Relaxed surfaces of TaTi2TlS6 (P-31m)

Miller indices refer to the conventional cell with roughly a = 5.9 Å, c = 7.9 Å. A slab's termination, or an adsorbate's site, needn't be the most stable one. Unless it was free, the lattice is the bulk crystal's, which may come from another functional.

A (0001) slab (24 S, 4 Ta, 8 Ti and 4 Tl atoms), relaxed in RPBE:
40
Lattice="5.9759 0 0 0 10.3505 0 0 0 31.4838" pbc="T T F"
Tl 0.035 0 7.895
S 3.987 0 10.117
S 1.022 1.737 10.127
S 4.017 3.434 10.116
S 1.008 5.175 10.126
S 4.017 6.917 10.116
S 1.022 8.614 10.127
Ta 3.036 5.175 11.54
Ta 5.969 0 11.637
Ti 3.012 1.734 11.6
Ti 0.024 3.461 11.59
Ti 0.024 6.89 11.59
Ti 3.012 8.616 11.6
S 2.025 0 13.065
S 4.992 1.746 13.081
S 2.01 3.45 13.051
S 5.006 5.175 13.064
S 2.01 6.9 13.051
S 4.992 8.604 13.081
Tl 2.982 5.175 15.68
Tl 0.006 0 15.803
S 3.958 0 18.42
S 0.978 1.725 18.433
S 3.971 3.429 18.403
S 0.963 5.175 18.419
S 3.971 6.921 18.403
S 0.978 8.626 18.433
Ta 2.995 5.175 19.847
Ta 5.928 0 19.944
Ti 2.964 1.715 19.894
Ti 5.952 3.441 19.884
Ti 5.952 6.909 19.884
Ti 2.964 8.636 19.894
S 1.98 0 21.358
S 4.947 1.741 21.368
S 1.966 3.439 21.356
S 4.977 5.175 21.367
S 1.966 6.912 21.356
S 4.947 8.609 21.368
Tl 2.953 5.175 23.589

A (0001) slab with H added as an adsorbate (1 H, 48 S, 8 Ta, 16 Ti and 8 Tl atoms), relaxed in RPBE with the first 42 atoms held:
81
Lattice="5.9759 10.3505 0 -5.9759 10.3505 0 0 0 31.4838" pbc="T T F"
Tl -5.941 10.351 6.645
Tl 0.035 10.351 6.645
S -1.959 3.434 8.866
S 1.008 5.175 8.876
S -1.959 6.917 8.866
S -4.954 8.614 8.877
S 1.022 8.614 8.877
S -1.989 10.351 8.867
S 3.987 10.351 8.867
S -4.954 12.087 8.877
S 1.022 12.087 8.877
S -1.959 13.784 8.866
S 1.008 15.526 8.876
S -1.959 17.267 8.866
Ti 0.024 3.461 10.34
Ta -2.94 5.175 10.29
Ti 0.024 6.89 10.34
Ti 0.024 13.811 10.34
Ta -2.94 15.526 10.29
Ti 0.024 17.24 10.34
Ti -2.964 8.616 10.35
Ti 3.012 8.616 10.35
Ta -0.007 10.351 10.387
Ta 5.969 10.351 10.387
Ti -2.964 12.085 10.35
Ti 3.012 12.085 10.35
S -0.983 1.746 11.831
S -0.97 5.175 11.814
S -3.966 6.9 11.801
S 2.01 6.9 11.801
S -0.983 8.604 11.831
S -3.951 10.351 11.815
S 2.025 10.351 11.815
S -0.983 12.097 11.831
S -3.966 13.801 11.801
S 2.01 13.801 11.801
S -0.97 15.526 11.814
S -0.983 18.955 11.831
Tl 2.982 5.175 14.43
Tl 2.982 15.526 14.43
Tl -5.97 10.351 14.553
Tl 0.006 10.351 14.553
S -1.962 3.436 17.128
S 1.017 5.16 17.149
S -1.919 6.856 17.088
S 3.88 10.351 17.104
S -1.919 13.845 17.088
S 1.017 15.541 17.149
S -1.962 17.265 17.128
S 1.002 8.609 17.169
S -2 10.351 17.236
S 1.002 12.092 17.169
S -4.962 8.649 17.257
S -4.962 12.052 17.257
Ti 0.004 3.48 18.614
Ta -2.923 5.161 18.62
Ti 0.053 6.836 18.632
Ti -2.867 8.391 18.604
Ti 2.929 8.513 18.636
Ta 5.678 10.351 18.616
Ti 2.929 12.188 18.636
Ti -2.867 12.31 18.604
Ti 0.053 13.865 18.632
Ta -2.923 15.54 18.62
Ti 0.004 17.221 18.614
Ta -0.014 10.351 18.682
S -3.97 10.351 19.86
S -0.952 5.161 20.142
S -3.978 6.898 20.124
S -0.988 8.591 20.105
S 4.951 8.611 20.107
S 1.997 10.351 20.064
S -0.988 12.11 20.105
S 4.951 12.09 20.107
S -3.978 13.803 20.124
S -0.952 15.54 20.142
S 1.986 6.898 20.153
S 1.986 13.803 20.153
H -4.02 10.351 21.215
Tl -2.98 5.186 22.353
Tl -2.98 15.515 22.353

A (0001) slab with H added as an adsorbate (1 H, 48 S, 8 Ta, 16 Ti and 8 Tl atoms), relaxed in RPBE with the first 42 atoms held:
81
Lattice="5.9759 10.3505 0 -5.9759 10.3505 0 0 0 31.4838" pbc="T T F"
Tl -5.941 10.351 6.645
Tl 0.035 10.351 6.645
S -1.959 3.434 8.866
S 1.008 5.175 8.876
S -1.959 6.917 8.866
S -4.954 8.614 8.877
S 1.022 8.614 8.877
S -1.989 10.351 8.867
S 3.987 10.351 8.867
S -4.954 12.087 8.877
S 1.022 12.087 8.877
S -1.959 13.784 8.866
S 1.008 15.526 8.876
S -1.959 17.267 8.866
Ti 0.024 3.461 10.34
Ta -2.94 5.175 10.29
Ti 0.024 6.89 10.34
Ti 0.024 13.811 10.34
Ta -2.94 15.526 10.29
Ti 0.024 17.24 10.34
Ti -2.964 8.616 10.35
Ti 3.012 8.616 10.35
Ta -0.007 10.351 10.387
Ta 5.969 10.351 10.387
Ti -2.964 12.085 10.35
Ti 3.012 12.085 10.35
S -0.983 1.746 11.831
S -0.97 5.175 11.814
S -3.966 6.9 11.801
S 2.01 6.9 11.801
S -0.983 8.604 11.831
S -3.951 10.351 11.815
S 2.025 10.351 11.815
S -0.983 12.097 11.831
S -3.966 13.801 11.801
S 2.01 13.801 11.801
S -0.97 15.526 11.814
S -0.983 18.955 11.831
Tl 2.982 5.175 14.43
Tl 2.982 15.526 14.43
Tl -5.97 10.351 14.553
Tl 0.006 10.351 14.553
S -1.95 3.46 17.106
S 1.02 5.19 17.128
S -1.899 6.874 17.055
S -1.947 13.833 17.13
S 1.006 15.569 17.146
S -1.955 17.301 17.134
S 1.022 8.658 17.174
S -2.01 10.385 17.233
S 3.942 10.387 17.158
S 1.001 12.117 17.164
S -4.95 8.707 17.282
S -4.959 12.085 17.253
Ti -2.833 8.431 18.493
Ti 0.01 3.515 18.621
Ta -2.926 5.168 18.598
Ti 0.082 6.874 18.618
Ti 2.967 8.577 18.641
Ti 2.961 12.227 18.625
Ti 0.026 13.874 18.625
Ta -2.952 15.567 18.612
Ti 0 17.248 18.62
Ta 0.01 10.401 18.695
Ta 5.763 10.41 18.691
Ti -2.92 12.256 18.65
S 1.992 3.508 20.13
S -0.955 5.21 20.12
S -3.953 6.946 20.075
S 1.996 6.94 20.143
S -1.002 8.621 20.07
S 4.961 8.633 20.122
S 2.004 10.389 20.075
S -0.977 12.143 20.117
S 4.93 12.16 20.126
S 1.989 13.844 20.134
S -0.955 15.567 20.131
S -4.112 10.626 20.307
H -3.552 9.385 20.467
Tl -2.979 5.245 22.338
Tl -2.956 15.56 22.365

A (0001) slab with OH added as an adsorbate (1 H, 1 O, 48 S, 8 Ta, 16 Ti and 8 Tl atoms), relaxed in RPBE with the first 42 atoms held:
82
Lattice="5.9759 10.3505 0 -5.9759 10.3505 0 0 0 31.4838" pbc="T T F"
Tl -5.941 10.351 6.645
Tl 0.035 10.351 6.645
S -1.959 3.434 8.866
S 1.008 5.175 8.876
S -1.959 6.917 8.866
S -4.954 8.614 8.877
S 1.022 8.614 8.877
S -1.989 10.351 8.867
S 3.987 10.351 8.867
S -4.954 12.087 8.877
S 1.022 12.087 8.877
S -1.959 13.784 8.866
S 1.008 15.526 8.876
S -1.959 17.267 8.866
Ti 0.024 3.461 10.34
Ta -2.94 5.175 10.29
Ti 0.024 6.89 10.34
Ti 0.024 13.811 10.34
Ta -2.94 15.526 10.29
Ti 0.024 17.24 10.34
Ti -2.964 8.616 10.35
Ti 3.012 8.616 10.35
Ta -0.007 10.351 10.387
Ta 5.969 10.351 10.387
Ti -2.964 12.085 10.35
Ti 3.012 12.085 10.35
S -0.983 1.746 11.831
S -0.97 5.175 11.814
S -3.966 6.9 11.801
S 2.01 6.9 11.801
S -0.983 8.604 11.831
S -3.951 10.351 11.815
S 2.025 10.351 11.815
S -0.983 12.097 11.831
S -3.966 13.801 11.801
S 2.01 13.801 11.801
S -0.97 15.526 11.814
S -0.983 18.955 11.831
Tl 2.982 5.175 14.43
Tl 2.982 15.526 14.43
Tl -5.97 10.351 14.553
Tl 0.006 10.351 14.553
S 0.991 1.719 17.172
S 0.981 5.173 17.154
S -1.993 6.912 17.161
S 3.982 6.905 17.174
S 0.996 8.617 17.172
S -2 10.341 17.183
S 3.973 10.344 17.179
S 0.994 12.069 17.189
S -1.996 13.785 17.172
S 3.978 13.784 17.16
S 0.976 15.525 17.178
S 0.993 18.97 17.188
Ti -0.008 3.453 18.624
Ta -2.976 5.184 18.633
Ti 0 6.89 18.638
Ti 2.982 8.62 18.649
Ti -3.001 12.061 18.638
Ti 2.988 12.067 18.645
Ti -0.009 13.787 18.632
Ti -0.008 17.266 18.641
Ta 2.967 5.173 18.654
Ti -2.992 8.621 18.651
Ta 0 10.312 18.693
Ta 5.957 10.359 18.697
S 1.971 3.436 20.094
S -0.989 5.169 20.098
S 1.98 6.899 20.106
S -1.007 8.6 20.121
S 4.967 8.61 20.118
S -3.977 10.348 20.114
S 2.002 10.344 20.116
S -1.011 12.081 20.112
S 4.967 12.093 20.116
S 1.982 13.793 20.106
S -0.996 15.518 20.109
S 1.981 17.249 20.116
Tl -1.668 14.06 22.881
Tl 2.615 15.385 22.868
O 0.479 14.686 23.766
H 0.509 14.597 24.734
